Relaxed structures from a DFT study of an O vacancy in amorphous In-Ga oxide (In:Ga = 1:1)

They can include metastable forms and reference structures, such as a clean host or a free molecule. Learned potentials proposed many of the starting structures, and made any amorphous part.

A periodic cell (Ga36In36O107, charge +2), relaxed in HSE06:
179
Lattice="13.2648 0 0 0 13.2648 0 0 0 13.2648" pbc="T T T"
In 3.435 6.816 0.082
In 3.613 0.315 0.152
In 3.329 3.445 0.224
Ga 6.562 2.221 0.323
O 1.254 3.757 0.407
Ga 6.995 6.239 0.508
In 7.602 9.854 0.603
O 8.039 7.77 0.732
O 7.765 12.048 0.781
In 12.82 2.489 0.947
O 8.209 2.101 1.033
O 11.807 8.228 0.962
O 9.615 9.847 1.012
O 5.244 3.166 1.101
O 4.487 11.964 1.062
O 3.353 5.213 1.44
Ga 10.478 11.464 1.41
O 2.777 1.62 1.511
O 10.76 2.54 1.576
O 10.056 5.369 1.585
O 4.143 8.06 1.603
In 0.499 8.431 1.619
In 0.788 12.039 1.649
In 4.018 10.081 1.663
Ga 6.209 12.248 1.715
O 1.848 10.09 1.766
O 13.155 0.647 1.948
In 10.001 7.855 1.939
O 6.666 5.663 2.243
O 12.172 11.254 2.247
O 6.307 10.412 2.255
O 9.934 12.949 2.347
In 1.506 4.829 2.471
O 0.65 6.676 2.605
O 6.406 0.482 2.716
O 13.254 3.481 2.753
Ga 10.21 3.891 2.766
In 4.992 4.23 2.845
In 8.405 1.089 2.852
In 11.604 0.412 3.281
Ga 2.458 1.837 3.286
O 10.468 9.546 3.413
O 2.987 3.588 3.556
In 4.263 7.603 3.633
O 1.594 12.065 3.609
Ga 7.322 6.628 3.694
O 9.062 7.364 3.75
O 8.922 2.95 3.755
O 0.153 9.161 3.787
O 4.128 9.893 3.77
Ga 12.045 10.379 3.943
O 6.243 8.029 4.135
In 2.057 10.065 4.08
O 5.933 2.947 4.335
O 11.022 4.567 4.294
O 4.455 5.636 4.282
O 3.526 0.864 4.423
In 6.129 10.165 4.487
In 5.534 0.868 4.598
O 1.036 1.612 4.647
O 2.441 7.897 4.629
O 11.356 1.865 4.656
In 0.37 7.081 4.65
In 12.816 3.434 4.769
O 1.192 5.135 4.799
O 12.327 12.17 4.796
O 8.759 0.571 4.906
Ga 9.656 9.11 4.945
Ga 0.732 13.026 4.896
O 7.753 5.452 5.063
O 6.201 12.213 5.151
Ga 2.998 4.989 5.287
In 9.908 5.996 5.282
Ga 9.604 2.198 5.391
O 11.724 7.077 5.399
O 8.204 10.19 5.445
Ga 6.872 3.92 5.565
O 11.37 9.887 5.806
O 2.237 9.994 6.135
In 8.114 12.267 6.074
In 2.644 1.533 6.251
O 8.013 2.822 6.505
O 9.481 7.995 6.465
Ga 2.578 8.138 6.541
O 1.654 12.962 6.495
O 2.778 3.626 6.558
O 3.447 6.409 6.623
O 5.856 9.393 6.571
O 4.661 1.419 6.875
O 12.907 3.96 6.906
O 0.823 7.649 6.934
O 5.69 4.338 7.019
In 11.647 11.524 6.982
O 10.458 2.458 7.121
In 11.596 8.168 7.136
In 7.706 8.768 7.217
O 12.195 0.209 7.277
O 9.917 5.247 7.267
Ga 2.097 11.367 7.267
O 9.78 12.454 7.393
In 5.189 6.278 7.63
Ga 1.302 3.773 7.724
Ga 11.237 4.011 7.736
O 3.86 11.582 7.793
Ga 4.913 2.961 7.946
O 7.16 6.814 7.857
Ga 4.774 9.993 7.861
O 7.073 12.391 7.91
Ga 10.61 0.864 8.079
O 3.53 8.647 8.115
O 0.441 11.235 8.119
O 1.508 1.981 8.199
In 5.209 13.142 8.223
Ga 7.981 2.611 8.339
Ga 8.581 5.756 8.46
Ga 0.801 6.827 8.585
O 11.297 9.807 8.628
O 12.238 6.92 8.656
In 0.229 0.252 8.799
O 1.718 5.238 8.82
O 6.292 2.116 8.88
O 8.976 1.22 8.986
O 8.082 9.764 9.008
O 3.786 3.443 9.348
Ga 8.291 12.774 9.274
O 8.169 4.171 9.415
O 11.372 4.145 9.559
O 11.637 1.01 9.731
O 4.707 6.133 9.698
O 9.433 6.745 9.711
O 5.236 9.948 9.661
Ga 9.781 10.013 9.719
O 4.194 0.607 9.798
In 13.21 10.041 9.776
O 1.403 8.035 9.876
Ga 3.214 5.066 10.006
O 9.643 11.806 10.131
In 2.537 1.933 10.228
In 3.26 9.147 10.184
O 1.538 0.171 10.311
In 11.383 6.105 10.326
Ga 6.862 9.714 10.467
O 6.99 13.023 10.574
O 1.86 10.519 10.713
O 12.748 11.844 10.785
In 5.699 1.44 10.885
O 0.795 3.054 10.856
In 11.954 2.717 10.955
O 7.02 7.921 10.975
O 0.07 5.986 11.163
Ga 5.47 6.98 11.196
Ga 8.102 4.048 11.315
O 12.548 8.833 11.33
O 9.596 9.018 11.28
Ga 8.799 7.25 11.409
In 11.004 12.888 11.446
Ga 1.216 12.071 11.451
Ga 0.652 7.654 11.585
O 4.059 8.071 11.693
O 6.749 2.956 11.846
O 2.728 5.057 11.778
Ga 0.797 4.51 12.021
O 7.13 10.662 11.992
O 3.659 1.943 12.066
O 9.664 3.504 12.176
O 7.931 5.677 12.181
O 10.464 6.516 12.156
O 9.178 0.415 12.258
Ga 7.572 12.642 12.299
O 11.631 1.408 12.572
O 12.177 4.11 12.683
In 11.093 9.415 12.67
O 5.42 6.132 12.823
O 5.936 0.569 12.933
O 11.191 11.478 12.976
Ga 10.566 4.947 13.14
O 1.796 12.482 13.122
O 1.517 7.692 13.155
Ga 9.8 1.885 13.258

A periodic cell (Ga36In36O107, charge +2), relaxed in r2SCAN:
179
Lattice="13.2648 0 0 0 13.2648 0 0 0 13.2648" pbc="T T T"
In 3.525 6.887 0.082
In 3.366 3.631 0.228
Ga 6.969 3.249 0.428
O 8.069 4.781 0.381
O 1.175 3.684 0.547
In 7.636 9.881 0.694
O 4.442 11.677 0.662
Ga 6.995 6.231 0.825
In 12.678 2.457 0.889
O 11.878 8.239 0.884
O 9.684 9.849 0.928
O 7.779 12.202 0.933
O 8.162 1.987 0.992
O 8.024 7.772 0.954
O 5.288 3.276 1.122
Ga 10.725 11.352 1.365
Ga 5.984 12.326 1.424
O 3.276 5.33 1.474
O 10.643 2.542 1.607
In 0.533 8.526 1.634
O 10.425 5.574 1.67
O 4.206 8.006 1.693
In 4.043 10.014 1.702
In 1.009 12.226 1.748
O 2.622 0.47 1.821
In 10.057 7.817 1.911
O 1.901 10.15 1.9
O 13.104 0.771 2.045
O 6.258 10.472 2.221
O 12.381 11.184 2.222
O 10.055 12.763 2.327
In 8.253 0.529 2.462
In 1.392 4.819 2.454
O 6.365 5.825 2.537
O 6.169 0.436 2.621
O 0.643 6.72 2.609
Ga 10.81 4.07 2.684
O 2.817 3.238 2.899
O 12.693 3.843 2.893
In 4.826 4.227 2.902
In 11.525 0.465 3.335
Ga 2.465 1.491 3.289
O 10.528 9.503 3.344
In 4.273 7.553 3.702
O 9.022 7.38 3.78
O 4.138 9.913 3.822
Ga 7.249 6.728 3.863
O 0.186 9.132 3.873
Ga 12.088 10.371 3.93
O 1.496 12.074 3.858
In 2.083 10.09 4.156
O 9.956 4.066 4.34
O 5.899 3.032 4.356
O 4.23 5.537 4.383
O 6.182 8.1 4.375
In 6.129 10.27 4.474
O 3.585 0.926 4.616
O 8.754 0.885 4.557
In 5.602 0.953 4.553
O 1.033 1.575 4.699
O 11.415 1.927 4.731
O 1.209 5.043 4.728
In 0.378 7.089 4.664
O 2.469 7.864 4.724
O 12.187 12.174 4.82
In 13.039 3.298 4.922
Ga 9.636 9.137 4.875
O 6.302 12.332 5.071
Ga 0.582 13.028 5.103
O 7.585 5.549 5.25
Ga 9.65 2.412 5.341
In 9.747 5.962 5.278
O 11.707 6.797 5.392
O 8.246 10.292 5.359
Ga 2.894 5.13 5.562
Ga 6.707 4.002 5.686
O 11.382 9.79 5.757
In 8.162 12.445 5.946
O 2.383 10.024 6.222
In 2.692 1.517 6.413
O 7.958 2.82 6.397
O 9.426 8.021 6.412
O 2.62 3.626 6.592
Ga 2.618 8.191 6.619
O 5.895 9.663 6.61
O 1.596 13.01 6.649
O 3.363 6.415 6.837
O 0.848 7.644 6.924
O 12.885 3.982 6.955
In 11.611 11.465 6.955
O 4.656 1.494 7.1
O 10.421 2.541 7.13
In 11.492 8.049 7.103
O 5.601 4.396 7.16
In 7.692 8.882 7.205
O 9.809 12.559 7.173
O 12.219 0.195 7.262
O 9.934 5.347 7.26
Ga 2.104 11.396 7.347
Ga 11.195 4.096 7.779
In 5.165 6.387 7.803
O 7.103 12.531 7.824
Ga 1.236 3.74 7.871
O 7.14 6.94 7.929
Ga 4.786 10.126 7.927
O 3.844 11.703 7.885
Ga 10.636 0.903 8.02
O 0.382 11.111 8.004
Ga 8.02 2.589 8.243
Ga 4.942 3.001 8.179
O 3.715 8.613 8.154
O 1.462 1.979 8.322
In 5.261 13.204 8.442
Ga 8.575 5.849 8.476
O 11.219 9.805 8.523
Ga 0.845 6.814 8.576
O 12.3 7 8.696
In 0.186 0.218 8.858
O 9.01 1.219 8.934
O 1.648 5.191 8.936
O 6.377 2.191 9.021
O 8.003 9.892 9.028
O 8.38 4.133 9.207
Ga 8.27 12.815 9.249
O 3.719 3.463 9.49
O 9.56 7.023 9.476
O 11.419 4.297 9.576
Ga 9.745 10.061 9.647
O 11.619 1.083 9.715
In 13.133 9.964 9.661
O 4.699 6.112 9.823
O 5.194 10.161 9.751
O 1.616 7.801 9.947
O 4.219 0.7 10.007
O 9.711 11.877 9.97
Ga 3.167 5.113 10.117
O 1.646 0.046 10.229
In 3.357 9.056 10.268
In 2.466 1.927 10.356
In 11.38 6.265 10.399
O 6.954 13.012 10.52
Ga 6.816 9.923 10.551
O 1.792 10.378 10.597
O 12.722 11.854 10.579
In 11.774 2.805 10.976
O 0.682 3.007 11.007
O 7.497 5.864 10.971
In 5.74 1.475 11.11
Ga 8.053 4.132 11.079
Ga 8.697 7.377 11.124
O 7.011 8.226 11.208
O 12.528 8.684 11.182
O 9.638 9.09 11.2
Ga 5.772 6.811 11.274
Ga 1.186 11.952 11.349
O 13.248 6.001 11.365
In 10.996 12.877 11.393
Ga 0.736 7.641 11.608
O 4.271 8.004 11.728
O 6.746 3.093 11.837
O 2.644 5.06 11.89
O 9.608 3.451 11.971
O 10.106 6.457 12.092
O 7.238 10.803 12.098
O 9.144 0.37 12.206
O 3.515 1.997 12.249
Ga 0.654 4.478 12.15
Ga 7.509 12.691 12.335
O 11.536 1.393 12.574
In 11.134 9.382 12.583
O 11.999 4.119 12.785
O 5.837 0.334 12.921
O 11.352 11.451 12.894
O 5.536 6.076 12.967
O 1.692 12.406 12.997
Ga 9.713 1.876 13.183
Ga 10.171 4.939 13.179
O 1.616 7.864 13.155
In 3.569 0.167 13.261

A periodic cell (Ga36In36O107, charge +2), relaxed in HSE06:
179
Lattice="13.2648 0 0 0 13.2648 0 0 0 13.2648" pbc="T T T"
In 3.581 0.169 0.023
In 3.532 6.894 0.086
In 3.338 3.623 0.237
Ga 6.968 3.255 0.427
O 8.063 4.782 0.389
O 1.146 3.698 0.54
In 7.639 9.876 0.715
O 4.439 11.678 0.698
Ga 7.006 6.235 0.838
In 12.663 2.465 0.868
O 11.872 8.283 0.914
O 9.679 9.858 0.947
O 7.779 12.194 0.945
O 8.161 1.992 0.996
O 8.032 7.778 0.981
O 5.283 3.299 1.112
O 3.257 5.331 1.447
Ga 10.705 11.37 1.365
Ga 5.993 12.298 1.446
O 10.638 2.635 1.528
In 0.545 8.498 1.629
O 10.433 5.599 1.655
O 4.157 8.02 1.708
In 4.023 10.021 1.722
In 1.015 12.234 1.745
O 2.623 0.467 1.833
In 10.056 7.826 1.931
O 1.878 10.143 1.899
O 13.099 0.78 2.012
O 6.261 10.459 2.232
O 12.344 11.258 2.266
O 10.056 12.801 2.316
In 1.388 4.825 2.447
In 8.255 0.543 2.461
O 6.37 5.828 2.544
O 6.182 0.417 2.624
O 0.636 6.716 2.624
Ga 10.816 4.095 2.672
O 2.817 3.24 2.851
O 12.692 3.857 2.897
In 4.831 4.225 2.893
In 11.581 0.387 3.335
Ga 2.471 1.505 3.286
O 10.523 9.495 3.367
In 4.26 7.552 3.705
O 9.018 7.376 3.799
O 4.13 9.925 3.828
O 1.511 12.065 3.84
Ga 7.244 6.729 3.876
O 0.184 9.131 3.871
Ga 12.085 10.36 3.939
In 2.074 10.082 4.157
O 9.979 4.069 4.335
O 4.201 5.534 4.345
O 5.897 3.023 4.351
O 6.16 8.095 4.369
In 5.601 0.94 4.531
In 6.119 10.261 4.492
O 8.715 0.886 4.557
O 3.593 0.975 4.622
O 1.034 1.569 4.683
O 11.407 1.905 4.662
O 1.207 5.046 4.721
In 0.373 7.085 4.671
O 2.464 7.87 4.724
O 12.23 12.163 4.846
In 13.028 3.274 4.899
Ga 9.629 9.145 4.897
O 6.295 12.329 5.08
Ga 0.625 13.014 5.099
O 7.59 5.534 5.242
Ga 9.659 2.39 5.312
In 9.753 5.959 5.274
O 11.702 6.82 5.406
O 8.232 10.292 5.363
Ga 2.889 5.145 5.555
Ga 6.719 3.982 5.677
O 11.377 9.798 5.772
In 8.146 12.44 5.959
O 2.356 10.029 6.215
In 2.692 1.531 6.42
O 7.975 2.822 6.395
O 9.422 8.036 6.433
O 2.611 3.636 6.578
Ga 2.616 8.197 6.621
O 5.905 9.652 6.633
O 1.627 13.009 6.638
O 3.421 6.438 6.803
O 12.885 3.958 6.924
O 0.865 7.612 6.924
In 11.623 11.463 6.969
O 4.635 1.485 7.127
O 10.444 2.512 7.09
In 11.481 8.059 7.114
O 9.818 12.558 7.138
O 5.61 4.361 7.157
O 9.935 5.327 7.243
In 7.689 8.87 7.231
O 12.227 0.171 7.296
Ga 2.109 11.394 7.354
Ga 11.196 4.07 7.747
In 5.186 6.329 7.805
O 7.098 12.544 7.842
Ga 1.234 3.744 7.856
O 7.142 6.918 7.913
Ga 4.785 10.112 7.942
O 3.852 11.691 7.891
Ga 10.636 0.889 8.007
O 0.396 11.119 8.025
Ga 8.014 2.586 8.236
Ga 4.947 2.982 8.196
O 3.666 8.648 8.166
O 1.461 1.987 8.317
In 5.246 13.198 8.439
Ga 8.581 5.832 8.458
O 11.229 9.822 8.538
Ga 0.838 6.828 8.591
O 12.295 7.033 8.71
In 0.181 0.245 8.887
O 9.013 1.215 8.91
O 1.652 5.202 8.913
O 6.387 2.183 9.026
O 8.011 9.878 9.042
O 8.373 4.128 9.2
Ga 8.266 12.828 9.263
O 3.709 3.464 9.481
O 11.428 4.272 9.542
O 9.56 6.995 9.466
O 11.611 1.088 9.713
In 13.134 10.007 9.689
Ga 9.751 10.069 9.656
O 4.699 6.102 9.815
O 5.2 10.137 9.76
O 4.241 0.719 10.009
O 1.609 7.809 9.958
O 9.712 11.885 9.97
Ga 3.161 5.111 10.111
O 1.655 0.066 10.229
In 3.346 9.06 10.272
In 2.48 1.934 10.366
In 11.371 6.218 10.373
O 6.969 13.005 10.543
Ga 6.818 9.911 10.566
O 1.806 10.398 10.601
O 12.738 11.89 10.606
In 11.791 2.801 10.961
O 0.687 3.009 10.993
O 7.488 5.855 10.971
In 5.764 1.451 11.119
Ga 8.044 4.128 11.074
Ga 8.704 7.361 11.108
O 7.021 8.211 11.199
O 12.564 8.754 11.224
O 9.66 9.072 11.193
O 13.235 6.012 11.347
Ga 5.772 6.809 11.274
Ga 1.213 11.97 11.353
In 10.992 12.883 11.404
Ga 0.723 7.648 11.608
O 4.254 7.984 11.71
O 6.749 3.078 11.838
O 2.634 5.042 11.876
O 9.594 3.46 11.964
Ga 0.653 4.484 12.131
O 10.109 6.433 12.061
O 7.24 10.784 12.118
O 9.145 0.365 12.222
O 3.488 1.987 12.275
Ga 7.514 12.676 12.354
O 11.529 1.404 12.555
In 11.127 9.385 12.595
O 11.997 4.123 12.736
O 5.83 0.316 12.92
O 11.325 11.449 12.897
O 5.548 6.118 12.981
O 1.714 12.404 13.006
Ga 9.704 1.896 13.165
Ga 10.184 4.932 13.172
O 1.608 7.833 13.158

A periodic cell (Ga36In36O107, charge +2), relaxed in r2SCAN:
179
Lattice="13.2648 0 0 0 13.2648 0 0 0 13.2648" pbc="T T T"
In 3.935 0.213 0.003
In 3.516 6.872 0.04
Ga 9.8 1.649 0.114
Ga 9.8 4.841 0.102
Ga 6.846 3.186 0.218
In 3.241 3.467 0.338
O 0.99 3.659 0.344
O 7.925 4.729 0.358
In 7.568 9.649 0.566
O 8.095 2.033 0.8
Ga 6.881 6.172 0.852
O 7.965 7.639 0.937
O 11.908 8.317 0.878
O 8.017 12.061 0.918
In 12.724 2.294 1.002
O 10.687 3.226 1.002
O 9.56 9.781 1.019
O 5.238 3.222 1.075
O 4.715 11.921 1.143
O 3.126 5.322 1.339
Ga 9.92 11.72 1.297
O 2.62 0.822 1.579
O 4.178 8.06 1.646
In 0.556 8.553 1.591
In 1.327 12.386 1.603
O 10.046 0.465 1.698
In 4.105 10.085 1.707
O 10.254 5.642 1.778
O 1.925 10.251 1.795
In 10.037 7.763 1.904
Ga 6.411 12.16 1.872
O 13.027 0.488 2.008
O 6.444 10.32 2.346
In 1.285 4.847 2.376
O 6.285 5.78 2.566
O 0.568 6.756 2.58
In 8.338 1.337 2.729
O 2.805 3.296 2.737
O 12.769 3.632 2.68
O 6.464 0.463 2.777
Ga 10.67 4.064 2.768
In 4.836 4.172 2.888
O 10.883 11.519 2.892
Ga 2.477 1.571 3.228
In 11.368 0.189 3.395
O 10.709 8.932 3.49
O 9.199 3.034 3.586
In 4.155 7.546 3.663
O 0.139 9.334 3.69
O 1.683 12.228 3.693
O 4.104 9.887 3.819
Ga 7.17 6.626 3.948
O 8.867 7.344 3.869
Ga 11.852 10.324 3.977
In 2.032 10.192 4.099
O 5.918 2.944 4.284
O 4.102 5.524 4.266
O 3.61 0.969 4.502
O 11.073 4.516 4.54
O 6.033 7.946 4.483
O 9.091 0.481 4.627
O 1.087 1.665 4.624
O 11.497 1.794 4.649
In 0.28 7.165 4.6
In 6.098 10.119 4.578
In 5.608 0.861 4.663
O 1.127 5.086 4.665
O 2.334 7.912 4.695
In 12.899 3.384 4.831
Ga 9.586 8.972 4.903
O 12.444 12.074 4.89
Ga 0.69 13.102 4.968
O 6.273 12.209 5.117
Ga 9.735 2.231 5.241
O 7.706 5.386 5.217
In 9.867 6.01 5.268
O 8.208 10.161 5.367
Ga 2.803 5.187 5.498
O 11.753 7.016 5.529
Ga 6.823 3.849 5.592
O 11.242 9.882 5.785
In 8.229 12.29 5.92
O 2.184 10.073 6.166
In 2.708 1.573 6.306
O 7.946 2.544 6.274
O 2.652 3.676 6.541
O 9.436 7.992 6.534
Ga 2.517 8.24 6.601
O 1.646 13.038 6.569
O 3.394 6.485 6.738
O 5.857 9.549 6.692
O 4.711 1.437 6.938
O 12.915 3.91 6.95
In 11.713 11.515 6.94
O 5.673 4.316 7.036
O 0.807 7.684 7.045
O 10.374 2.519 7.087
O 12.23 0.293 7.176
O 9.97 5.36 7.249
In 11.498 8.094 7.25
In 7.703 8.87 7.278
Ga 2.084 11.423 7.344
O 9.834 12.462 7.302
In 5.219 6.29 7.646
Ga 11.215 4.081 7.69
Ga 1.264 3.736 7.824
O 3.855 11.684 7.815
O 7.174 12.435 7.779
O 7.148 6.906 7.892
Ga 10.651 0.865 7.993
Ga 4.729 10.077 7.974
Ga 8.119 2.514 8.127
Ga 5.014 2.936 8.057
O 0.375 11.277 8.136
O 3.483 8.722 8.158
O 1.591 1.978 8.259
In 5.324 13.146 8.301
Ga 8.602 5.859 8.433
Ga 0.819 6.794 8.648
O 11.29 9.778 8.609
In 0.278 0.307 8.706
O 6.445 2.073 8.85
O 12.278 6.921 8.822
O 1.683 5.168 8.913
O 9.063 1.183 8.96
O 8.347 4.106 9.061
O 8.036 9.853 9.1
Ga 8.392 12.71 9.18
O 3.812 3.424 9.377
O 11.421 4.234 9.508
O 9.542 7.006 9.527
O 11.668 0.931 9.694
O 4.74 6.156 9.704
Ga 9.789 9.983 9.729
O 5.178 10.036 9.764
In 13.137 9.988 9.779
O 4.302 0.651 9.895
Ga 3.276 5.084 9.989
O 9.789 11.795 10.036
O 1.564 7.631 10.124
O 1.581 0.078 10.219
In 2.58 1.872 10.297
In 3.294 8.928 10.276
In 11.281 6.138 10.466
O 1.861 10.383 10.483
O 7.06 12.882 10.45
Ga 6.799 9.886 10.573
In 11.681 2.697 10.834
O 0.602 2.957 10.817
In 5.926 1.409 10.893
Ga 8.144 4.124 10.938
O 7.5 5.844 10.909
O 12.793 11.677 10.997
Ga 5.802 6.763 11.242
Ga 8.712 7.343 11.216
O 7.03 8.216 11.336
O 12.477 8.683 11.28
O 9.647 9.069 11.312
Ga 1.352 11.939 11.344
In 11.061 12.834 11.428
O 6.76 3.127 11.63
O 2.709 4.972 11.742
O 13.046 5.818 11.654
Ga 0.56 7.516 11.716
O 4.305 7.952 11.708
O 9.746 3.602 11.794
Ga 0.923 4.398 11.876
O 9.19 0.37 12.135
O 7.096 10.79 12.141
O 3.516 1.99 12.197
O 10.047 6.363 12.198
Ga 7.557 12.663 12.321
O 11.643 1.475 12.551
In 11.121 9.555 12.717
O 5.993 0.433 12.77
O 5.492 6.009 12.93
O 2.152 12.287 12.917
O 1.603 7.828 13.147
O 11.096 11.596 13.128

A periodic cell (Ga36In36O107, charge +2), relaxed in HSE06:
179
Lattice="13.2648 0 0 0 13.2648 0 0 0 13.2648" pbc="T T T"
In 3.94 0.22 0.02
Ga 9.806 1.638 0.132
Ga 9.795 4.854 0.09
In 3.517 6.918 0.057
Ga 6.862 3.188 0.221
In 3.256 3.517 0.301
O 0.981 3.667 0.33
O 7.923 4.739 0.35
In 7.565 9.656 0.608
O 8.11 2.046 0.824
Ga 6.882 6.177 0.864
O 11.889 8.327 0.904
O 8.022 12.05 0.929
In 12.73 2.314 0.984
O 10.692 3.232 1.003
O 7.953 7.653 0.975
O 9.555 9.78 1.023
O 5.245 3.263 1.058
O 4.733 11.897 1.115
O 3.092 5.344 1.298
Ga 9.938 11.71 1.287
O 2.669 0.767 1.63
In 0.544 8.542 1.593
In 1.346 12.384 1.614
O 10.049 0.456 1.708
O 4.163 8.087 1.668
In 4.084 10.104 1.74
O 10.241 5.65 1.768
O 1.912 10.246 1.8
In 10.029 7.768 1.929
Ga 6.411 12.155 1.87
O 13.052 0.502 1.964
In 1.29 4.853 2.364
O 6.447 10.332 2.371
O 6.301 5.767 2.577
O 0.575 6.757 2.589
In 8.351 1.323 2.738
O 2.821 3.304 2.696
O 12.796 3.627 2.668
O 6.478 0.453 2.778
Ga 10.651 4.068 2.756
In 4.852 4.161 2.891
O 10.954 11.53 2.85
Ga 2.486 1.595 3.228
In 11.428 0.193 3.351
O 10.663 8.973 3.497
O 9.207 3.019 3.591
In 4.15 7.551 3.672
O 0.13 9.326 3.689
O 1.678 12.197 3.696
O 4.096 9.897 3.836
O 8.874 7.335 3.901
Ga 7.172 6.623 3.961
Ga 11.853 10.325 3.977
In 2.018 10.173 4.111
O 4.075 5.522 4.226
O 5.915 2.934 4.29
O 3.611 1.009 4.518
O 11.093 4.544 4.501
O 6.029 7.951 4.466
O 9.044 0.479 4.644
In 5.597 0.846 4.636
O 1.087 1.66 4.607
O 11.491 1.785 4.616
In 0.283 7.149 4.602
In 6.091 10.119 4.593
O 1.13 5.087 4.659
O 2.333 7.912 4.701
In 12.89 3.378 4.805
Ga 9.582 8.984 4.934
O 12.45 12.092 4.889
Ga 0.712 13.095 4.966
O 6.266 12.213 5.122
Ga 9.731 2.194 5.236
O 7.705 5.376 5.216
In 9.886 6.009 5.263
O 8.198 10.165 5.388
Ga 2.805 5.19 5.49
O 11.751 7.049 5.528
Ga 6.828 3.839 5.594
O 11.25 9.897 5.789
In 8.21 12.289 5.939
O 2.177 10.066 6.172
In 2.701 1.58 6.317
O 7.952 2.553 6.286
O 2.634 3.678 6.527
O 9.441 8.011 6.56
Ga 2.517 8.232 6.609
O 1.665 13.039 6.557
O 3.435 6.491 6.71
O 5.866 9.549 6.706
O 12.908 3.899 6.923
In 11.72 11.528 6.928
O 4.687 1.43 6.967
O 5.669 4.293 7.038
O 0.82 7.653 7.045
O 10.388 2.492 7.065
O 12.238 0.278 7.214
O 9.972 5.337 7.226
In 11.501 8.108 7.256
In 7.697 8.859 7.297
Ga 2.083 11.426 7.338
O 9.837 12.462 7.286
Ga 11.212 4.056 7.67
In 5.227 6.252 7.657
Ga 1.252 3.734 7.81
O 3.854 11.67 7.826
O 7.159 12.454 7.795
O 7.147 6.888 7.869
Ga 10.647 0.853 7.993
Ga 4.728 10.064 7.983
Ga 8.11 2.509 8.13
Ga 5.013 2.921 8.072
O 0.383 11.286 8.138
O 3.472 8.726 8.167
O 1.573 1.982 8.262
In 5.298 13.141 8.297
Ga 8.604 5.842 8.402
O 11.299 9.785 8.617
In 0.267 0.314 8.748
Ga 0.809 6.799 8.661
O 12.27 6.946 8.835
O 9.059 1.179 8.948
O 6.448 2.076 8.861
O 1.674 5.17 8.894
O 8.35 4.102 9.056
O 8.036 9.847 9.107
Ga 8.386 12.714 9.187
O 3.794 3.419 9.366
O 11.422 4.214 9.486
O 9.535 6.964 9.516
O 11.653 0.942 9.701
O 4.739 6.13 9.698
Ga 9.79 9.989 9.725
O 5.176 10.029 9.77
In 13.124 10.046 9.799
O 4.33 0.669 9.906
Ga 3.26 5.08 9.975
O 9.79 11.799 10.027
O 1.565 7.63 10.127
O 1.627 0.08 10.198
In 2.596 1.876 10.304
In 3.278 8.941 10.276
In 11.269 6.101 10.442
O 1.851 10.387 10.508
O 7.08 12.866 10.476
Ga 6.794 9.876 10.584
In 11.674 2.696 10.834
O 0.576 2.957 10.823
In 5.966 1.383 10.895
Ga 8.146 4.123 10.933
O 7.485 5.83 10.916
O 12.815 11.762 10.967
Ga 5.792 6.756 11.242
Ga 8.706 7.327 11.189
O 7.027 8.196 11.305
O 12.515 8.756 11.313
O 9.662 9.045 11.288
Ga 1.374 11.963 11.347
In 11.049 12.838 11.431
O 6.787 3.099 11.636
O 13.042 5.834 11.626
O 2.696 4.945 11.718
Ga 0.555 7.533 11.708
O 4.279 7.934 11.683
O 9.757 3.627 11.781
Ga 0.907 4.404 11.868
O 9.19 0.359 12.159
O 3.475 1.985 12.225
O 10.047 6.357 12.17
O 7.107 10.762 12.161
Ga 7.56 12.641 12.339
O 11.628 1.487 12.554
In 11.097 9.525 12.723
O 5.99 0.421 12.77
O 5.49 6.053 12.948
O 2.154 12.309 12.926
O 11.077 11.568 13.093
O 1.586 7.824 13.153
